Relaxed surfaces of SnZr3O8 (I-42m)

Miller indices refer to the conventional cell with roughly a = 5.1 Å, c = 10.4 Å. A slab's termination, or an adsorbate's site, needn't be the most stable one. Unless it was free, the lattice is the bulk crystal's, which may come from another functional.

A (001) slab (16 O, 2 Sn and 6 Zr atoms), relaxed in r2SCAN+rVV10 with the first 8 atoms held:
24
Lattice="5.0837 0 0 0 5.0837 0 0 0 24.8872" pbc="T T F"
Zr 0 0 11.123
Sn 2.542 2.542 11.123
O 1.343 1.343 12.139
O 3.74 3.74 12.139
O 3.963 1.12 12.748
O 1.12 3.963 12.748
Zr 2.542 0 13.747
Zr 0 2.542 13.747
O 3.768 1.316 7.539
O 1.316 3.768 7.539
Zr 2.542 0 8.474
Zr 0 2.542 8.474
O 1.15 1.15 9.394
O 3.934 3.934 9.394
O 3.758 1.326 10.159
O 1.326 3.758 10.159
O 1.481 1.481 14.67
O 3.602 3.602 14.67
O 3.919 1.164 15.504
O 1.164 3.919 15.504
Zr 2.542 2.542 16.294
Sn 0 0 16.612
O 1.299 1.299 17.353
O 3.785 3.785 17.353

A (103) slab (64 O, 8 Sn and 24 Zr atoms), relaxed in r2SCAN+rVV10 with the first 34 atoms held:
96
Lattice="5.0837 0 0 0 18.5137 0 0 0 26.6787" pbc="T T F"
O 3.963 8.927 11.366
O 1.422 18.184 11.366
O 3.885 0.199 11.741
O 1.343 9.456 11.741
Sn 0 1.762 11.898
Sn 2.542 11.019 11.898
O 3.885 3.325 12.056
O 1.343 12.582 12.056
O 1.422 3.854 12.431
O 3.963 13.111 12.431
Zr 0 5.344 12.619
O 1.12 7.081 12.636
Zr 2.542 14.6 12.619
O 3.662 16.338 12.636
O 3.74 7.242 13.264
Zr 0 8.925 13.339
O 1.198 16.499 13.264
Zr 2.542 18.182 13.339
O 1.198 1.351 13.415
O 3.74 10.608 13.415
O 3.662 1.512 14.042
O 1.12 10.769 14.042
Zr 2.542 3.25 14.06
Zr 0 12.507 14.06
O 3.963 4.739 14.248
O 1.422 13.996 14.248
O 1.343 5.268 14.623
O 3.885 14.525 14.623
Sn 2.542 6.831 14.78
Sn 0 16.088 14.78
O 1.343 8.394 14.938
O 3.885 17.651 14.938
O 3.963 8.923 15.313
O 1.422 18.18 15.313
O 1.481 6.793 7.278
O 1.747 10.093 7.351
Zr 2.62 8.403 7.763
O 1.295 0.955 8.083
O 4.035 9.974 8.229
O 1.55 4.041 8.495
Zr 2.748 11.638 8.477
O 4.269 12.895 8.457
Zr 0.251 2.526 8.586
Sn 0.402 5.912 8.682
O 4.147 4.413 8.864
O 4.214 7.476 8.943
O 1.706 13.603 8.865
O 1.113 16.877 9.139
Sn 2.387 15.407 9.345
O 1.712 8.289 9.544
O 3.631 17.173 9.54
O 3.671 1.927 9.576
Zr 2.348 0.235 9.65
Zr 0.058 9.535 9.804
O 1.252 11.228 9.828
Zr 2.695 4.02 10.325
Zr 0.074 13.102 10.265
O 1.224 2.225 10.387
O 1.33 5.711 10.449
O 3.81 11.369 10.397
O 3.887 14.805 10.483
O 1.227 15.045 11.069
Zr 4.992 16.744 11.077
O 3.697 5.705 11.177
Zr 2.559 7.415 11.245
Zr 0.017 1.179 15.434
O 1.156 2.888 15.501
Zr 2.45 10.363 15.602
O 3.768 12.062 15.61
O 3.872 2.882 16.23
O 1.345 12.302 16.196
O 3.766 6.369 16.292
O 1.268 15.738 16.281
Zr 0.153 4.574 16.354
Zr 2.616 14.005 16.413
O 3.794 15.879 16.851
Zr 2.6 17.572 16.875
Zr 4.89 8.359 17.029
O 4.254 0.304 17.134
O 1.129 6.667 17.103
O 1.089 9.934 17.138
Sn 4.929 11.701 17.334
O 3.655 10.23 17.54
O 1.672 1.117 17.735
O 1.605 4.181 17.814
O 4.248 13.504 17.814
Sn 2.943 2.682 17.996
Zr 2.793 6.068 18.093
O 4.091 4.552 18.184
O 1.727 14.212 18.222
Zr 0.206 15.469 18.202
O 1.493 17.133 18.45
O 3.836 7.638 18.596
Zr 0.078 0.19 18.915
O 4.289 17.014 19.328
O 4.023 1.801 19.4

A (112) slab (32 O, 4 Sn and 12 Zr atoms), relaxed in r2SCAN+rVV10 with the first 21 atoms held:
48
Lattice="6.3609 0 0 0 7.1895 0 0 0 25.8083" pbc="T T F"
O 1.796 0 10.635
O 5.523 1.695 10.885
O 5.523 5.495 10.885
Sn 0 0 11.459
Zr 3.18 1.797 11.459
Zr 0 3.595 11.459
Zr 3.18 5.392 11.459
O 4.126 3.595 11.848
O 3.885 0 12.2
O 1.34 2.01 12.377
O 1.34 5.179 12.377
O 6.241 0 13.431
O 6.125 3.595 13.601
O 3.491 1.9 13.851
O 3.491 5.29 13.851
Zr 4.329 0 14.425
Zr 1.149 1.797 14.425
Sn 4.329 3.595 14.425
Zr 1.149 5.392 14.425
O 2.094 0 14.814
O 1.853 3.595 15.165
O 3.919 0 7.553
O 3.973 3.595 7.663
O 1.137 1.888 7.922
O 1.137 5.302 7.922
Sn 2.113 3.595 8.417
Zr 2.141 0 8.502
Zr 5.2 1.785 8.584
Zr 5.2 5.404 8.584
O 6.122 0 8.951
O 5.871 3.595 9.308
O 3.367 1.619 9.444
O 3.367 5.571 9.444
O 1.902 3.595 10.424
O 5.65 1.642 15.334
O 5.65 5.548 15.334
O 4.168 3.595 16.426
O 4.147 0 16.484
O 1.436 1.657 16.783
O 1.436 5.532 16.783
Zr 2.232 3.595 17.276
Zr 5.423 1.745 17.376
Zr 5.423 5.444 17.376
Sn 2.424 0 17.507
O 0.045 3.595 17.898
O 6.193 0 18.148
O 3.497 1.787 18.265
O 3.497 5.403 18.265

A (105) slab (48 O, 6 Sn and 18 Zr atoms), relaxed in r2SCAN+rVV10 with the first 29 atoms held:
72
Lattice="5.0837 0 0 -2.5419 13.7501 0 0 0 27.0194" pbc="T T F"
O 1.198 3.286 11.318
Zr 0 7.357 11.377
O 1.343 11.561 11.38
O 1.12 9.052 11.758
Sn 2.542 13.057 11.862
O 3.662 3.312 11.966
O 3.885 0.802 12.344
Zr 2.542 5.007 12.347
O -1.343 9.078 12.406
O 1.422 1.241 12.821
O -1.12 6.424 12.844
Zr 0 10.707 12.832
Zr 0 2.658 13.317
O 1.343 6.863 13.321
O -1.343 12.337 13.259
O 1.12 4.353 13.699
Sn 2.542 8.358 13.802
O 1.12 12.363 13.906
Zr 2.542 0.308 14.287
O 3.74 4.379 14.346
O 1.343 9.853 14.284
O 3.963 1.725 14.784
Zr 0 6.009 14.773
O -1.12 10.292 14.761
O -1.343 7.638 15.199
O 1.343 2.164 15.261
Zr 2.542 11.709 15.258
O -1.422 13.404 15.639
Sn 2.542 3.659 15.743
O -1.319 7.357 7.548
O -1.326 13.099 7.927
O 1.426 5.023 8.355
Sn -0.344 8.863 8.38
O -1.595 10.368 8.509
Zr 0.178 0.8 8.755
O 0.914 10.505 8.92
O 1.504 2.243 9.002
Zr 2.624 6.455 8.972
O 1.216 7.983 9.257
Zr -0.295 12.109 9.322
O 4.074 2.541 9.432
O 1.07 13.706 9.613
Sn 0.345 4.004 9.657
O -1.387 8.181 10.08
O -0.974 5.511 10.151
Zr 2.365 9.889 10.308
O 1.156 0.119 10.449
Zr 2.645 1.808 10.817
O 1.569 6.027 10.901
O -1.253 11.269 10.912
O 1.067 7.608 15.8
O 1.265 5.108 16.226
Zr -0.128 9.213 16.311
O 1.253 13.327 16.307
O 1.364 10.728 16.641
Zr 0.129 1.146 16.778
O 3.846 5.628 16.919
O 3.821 2.893 17.081
Zr 2.252 6.978 17.321
O -1.193 11.248 17.384
O -1.527 8.582 17.67
O 1.222 2.966 17.861
Sn 0.212 12.685 17.879
O 1.071 8.686 18.126
O 1.591 0.492 18.183
Zr 0.011 4.6 18.162
Zr 2.295 10.202 18.333
O 4.118 0.779 18.578
O 1.328 5.947 18.748
Zr 2.882 2.252 18.816
O 1.201 11.632 19.217
O 3.936 3.75 19.578

A (110) slab (48 O, 6 Sn and 18 Zr atoms), relaxed in r2SCAN+rVV10 with the first 36 atoms held:
72
Lattice="7.1895 0 0 0 10.4956 0 0 0 25.7842" pbc="T T F"
Zr 0 0 11.095
Sn 3.595 0 11.095
O 1.9 1.016 11.095
O 5.29 1.016 11.095
O 2.01 3.623 11.095
O 5.179 3.623 11.095
Sn 0 5.248 11.095
Zr 3.595 5.248 11.095
O 1.695 6.264 11.095
O 5.495 6.264 11.095
O 1.584 8.871 11.095
O 5.605 8.871 11.095
O 0 1.624 12.679
O 3.595 6.872 12.679
O 0 4.232 12.79
O 3.595 9.48 12.79
Zr 1.797 2.624 12.892
Zr 5.392 2.624 12.892
Zr 1.797 7.872 12.892
Zr 5.392 7.872 12.892
O 3.595 4.232 12.995
O 0 9.48 12.995
O 3.595 1.624 13.105
O 0 6.872 13.105
Sn 0 0 14.689
Zr 3.595 0 14.689
O 1.695 1.016 14.689
O 5.495 1.016 14.689
O 1.584 3.623 14.689
O 5.605 3.623 14.689
Zr 0 5.248 14.689
Sn 3.595 5.248 14.689
O 1.9 6.264 14.689
O 5.29 6.264 14.689
O 2.01 8.871 14.689
O 5.179 8.871 14.689
O 1.722 1.22 7.468
O 5.468 1.22 7.468
O 2.039 8.995 7.555
O 5.151 8.995 7.555
Sn 0 0.266 7.768
Zr 3.595 10.301 7.765
O 3.595 3.852 9.09
O 0 6.89 9.117
O 3.595 1.334 9.224
O 0 9.451 9.227
Zr 1.775 7.868 9.293
Zr 5.415 7.868 9.293
Zr 1.877 2.624 9.363
Zr 5.313 2.624 9.363
O 3.595 6.77 9.416
O 0 1.497 9.475
O 0 3.974 9.464
O 3.595 9.306 9.539
O 3.595 4.058 16.245
O 0 6.745 16.31
O 0 9.222 16.32
O 3.595 1.522 16.369
Zr 1.877 7.872 16.421
Zr 5.313 7.872 16.421
Zr 1.775 2.62 16.491
Zr 5.415 2.62 16.491
O 0 4.203 16.557
O 3.595 6.582 16.56
O 0 1.642 16.667
O 3.595 9.1 16.695
Zr 3.595 5.053 18.019
Sn 0 5.514 18.016
O 2.039 3.748 18.229
O 5.151 3.748 18.229
O 1.722 6.468 18.316
O 5.468 6.468 18.316
